Relaxed structures: Fm-3m Au(111) on P63/mmc Ti2AlC(0001)

13 cells of Au(111) on 12 of Ti2AlC(0001), with [3-41] along [1-100]; the film is strained by +0.9% and +0.9% in the plane and −1.2% along its normal. The learned potential PET-MAD placed the film on the substrate, for up to three pairs of terminations. DFT then relaxed up to 6 Å on each side of the interface, with the rest of the substrate held and the rest of the film rigid, and the same atoms of each slab alone.

The strained slab of Fm-3m Au(111) alone (Au65), relaxed in r2SCAN+rVV10:
65
Lattice="0 10.5724 0 -9.156 -5.2862 0 0 0 23.04" pbc="T T F"
Au -7.893 -3.573 6.842
Au -5.076 -2.759 6.843
Au -7.19 -0.726 6.843
Au -4.373 0.088 6.843
Au -1.555 0.9 6.843
Au -6.488 2.121 6.844
Au -3.669 2.933 6.843
Au -0.85 3.745 6.843
Au -8.599 4.154 6.843
Au -5.781 4.968 6.843
Au -2.963 5.779 6.843
Au -0.148 6.593 6.842
Au -2.26 8.626 6.843
Au -6.714 -2.356 9.205
Au -3.897 -1.543 9.205
Au -8.827 -0.322 9.204
Au -6.01 0.49 9.205
Au -3.191 1.304 9.205
Au -0.374 2.117 9.205
Au -8.123 2.524 9.205
Au -5.305 3.337 9.205
Au -2.487 4.15 9.204
Au -7.418 5.37 9.205
Au -4.6 6.183 9.205
Au -1.784 6.997 9.205
Au -1.079 9.843 9.205
Au -9.055 -4.807 11.525
Au -8.351 -1.961 11.525
Au -5.534 -1.147 11.525
Au -2.716 -0.334 11.525
Au -7.647 0.886 11.525
Au -4.829 1.699 11.525
Au -2.012 2.512 11.525
Au -6.942 3.732 11.525
Au -4.125 4.545 11.525
Au -1.308 5.359 11.525
Au -6.238 6.579 11.525
Au -3.421 7.392 11.525
Au -0.604 8.205 11.525
Au -7.879 -3.588 13.865
Au -5.062 -2.775 13.865
Au -7.175 -0.742 13.865
Au -4.358 0.071 13.865
Au -1.54 0.885 13.865
Au -6.471 2.105 13.865
Au -3.653 2.918 13.865
Au -0.836 3.731 13.865
Au -8.584 4.138 13.865
Au -5.766 4.951 13.865
Au -2.949 5.764 13.865
Au -0.132 6.578 13.865
Au -2.245 8.611 13.865
Au -6.709 -2.368 16.258
Au -3.891 -1.554 16.258
Au -8.822 -0.335 16.258
Au -6.004 0.479 16.258
Au -3.187 1.292 16.258
Au -0.37 2.105 16.258
Au -8.117 2.512 16.258
Au -5.3 3.325 16.258
Au -2.483 4.138 16.258
Au -7.413 5.358 16.258
Au -4.596 6.171 16.258
Au -1.778 6.985 16.258
Au -1.074 9.831 16.258

The interface (Al24Au65C24Ti48), relaxed in r2SCAN+rVV10:
161
Lattice="0 10.5724 0 -9.156 -5.2862 0 0 0 36" pbc="T T F"
Ti -7.629 -0.883 6.506
Ti -4.577 -0.884 6.506
Ti -6.103 1.76 6.506
Ti -3.051 1.76 6.506
Ti 0.001 1.76 6.506
Ti -7.629 4.403 6.506
Ti -4.577 4.403 6.506
Ti -1.525 4.403 6.506
Ti -6.103 7.046 6.506
Ti -3.051 7.046 6.506
Ti 0.001 7.046 6.506
Ti -1.525 9.689 6.506
C -7.628 -2.646 7.656
C -9.154 -0.003 7.656
C -6.102 -0.003 7.656
C -3.05 -0.003 7.656
C -7.628 2.64 7.656
C -4.576 2.64 7.656
C -1.524 2.64 7.656
C -9.154 5.283 7.656
C -6.102 5.283 7.656
C -3.05 5.283 7.656
C -4.576 7.926 7.656
C -1.524 7.926 7.656
Ti -9.153 -1.765 8.804
Ti -6.101 -1.765 8.804
Ti -7.627 0.879 8.804
Ti -4.575 0.878 8.804
Ti -1.523 0.879 8.804
Ti -9.153 3.522 8.804
Ti -6.101 3.522 8.804
Ti -3.049 3.522 8.804
Ti -7.627 6.165 8.804
Ti -4.575 6.165 8.804
Ti -1.523 6.165 8.804
Ti -3.049 8.808 8.804
Al -6.104 -3.524 11.063
Al -7.63 -0.881 11.063
Al -4.578 -0.881 11.063
Al -1.526 -0.881 11.063
Al -6.104 1.762 11.063
Al -3.052 1.762 11.063
Al 0 1.762 11.063
Al -7.63 4.405 11.063
Al -4.578 4.405 11.063
Al -1.526 4.405 11.063
Al -3.052 7.048 11.063
Al 0 7.048 11.063
Ti -7.639 -4.405 13.328
Ti -6.104 -1.769 13.335
Ti -7.626 0.882 13.337
Ti -4.575 0.869 13.331
Ti -1.529 0.881 13.336
Ti -9.153 3.521 13.337
Ti -6.107 3.518 13.324
Ti -3.05 3.522 13.325
Ti -0.005 3.524 13.334
Ti -4.579 6.168 13.324
Ti -1.52 6.171 13.331
Ti -3.054 8.803 13.338
C -7.633 -2.649 14.473
C -9.154 0.003 14.476
C -6.096 -0.007 14.477
C -3.053 -0.007 14.48
C 0.001 0.001 14.478
C -7.619 2.64 14.483
C -4.573 2.635 14.457
C -1.53 2.647 14.479
C -6.106 5.281 14.454
C -3.05 5.286 14.457
C -4.58 7.916 14.481
C -1.521 7.923 14.481
Ti -7.629 -0.884 15.613
Ti -4.577 -0.897 15.638
Ti -9.145 1.763 15.637
Ti -6.079 1.759 15.624
Ti -3.061 1.764 15.622
Ti -0.007 1.767 15.633
Ti -7.62 4.413 15.621
Ti -4.58 4.401 15.601
Ti -1.538 4.422 15.62
Ti -6.117 7.024 15.619
Ti -3.051 7.031 15.626
Ti -1.524 9.687 15.619
Al -6.217 -1.844 17.815
Al -7.507 0.818 17.831
Al -1.613 0.836 17.835
Al -9.151 3.63 17.835
Al -6.057 3.551 17.818
Al -3.121 3.559 17.82
Al -0.008 3.66 17.817
Al -4.598 6.089 17.817
Al -2.963 8.748 17.846
Al -7.835 -4.363 17.985
Al -4.529 0.689 17.982
Al -1.402 6.309 17.985
Au -5.969 1.864 19.79
Au -2.994 1.949 19.838
Au -7.487 4.25 19.839
Au -1.673 4.451 19.766
Au -6.103 6.883 19.77
Au -4.584 4.388 19.915
Au -3.29 6.949 19.851
Au -8.512 -2.388 20.1
Au -6.029 -0.879 20.11
Au -3.288 -0.759 20.091
Au -0.586 0.45 20.096
Au -8.481 0.573 20.123
Au -0.856 8.134 20.061
Au -4.221 2.767 22.328
Au -6.257 4.834 22.337
Au -3.451 5.557 22.346
Au -5.524 -2.913 22.376
Au -2.106 0.749 22.423
Au -7.024 1.98 22.379
Au -1.356 3.51 22.372
Au -9.063 3.996 22.423
Au -0.709 6.38 22.447
Au -2.743 8.401 22.425
Au -8.344 -3.794 22.457
Au -7.697 -0.912 22.475
Au -4.87 -0.028 22.461
Au -7.207 -2.524 24.75
Au -4.39 -1.71 24.75
Au -1.573 -0.897 24.75
Au -6.503 0.323 24.75
Au -3.686 1.136 24.75
Au -0.868 1.949 24.75
Au -8.616 2.356 24.75
Au -5.798 3.169 24.75
Au -2.981 3.983 24.75
Au -0.164 4.796 24.75
Au -7.911 5.202 24.75
Au -5.094 6.016 24.75
Au -2.277 6.829 24.75
Au -8.848 -2.118 27.09
Au -6.031 -1.305 27.09
Au -3.214 -0.492 27.09
Au -0.397 0.322 27.09
Au -8.144 0.728 27.09
Au -5.327 1.542 27.09
Au -2.51 2.355 27.09
Au -7.44 3.575 27.09
Au -4.622 4.388 27.09
Au -1.805 5.201 27.09
Au -6.735 6.421 27.09
Au -3.918 7.235 27.09
Au -1.101 8.048 27.09
Au -8.382 -3.744 29.483
Au -5.565 -2.931 29.483
Au -7.678 -0.898 29.483
Au -4.86 -0.084 29.483
Au -2.043 0.729 29.483
Au -6.973 1.949 29.483
Au -4.156 2.762 29.483
Au -1.339 3.575 29.483
Au -9.086 3.982 29.483
Au -6.269 4.795 29.483
Au -3.452 5.609 29.483
Au -0.634 6.422 29.483
Au -2.747 8.455 29.483
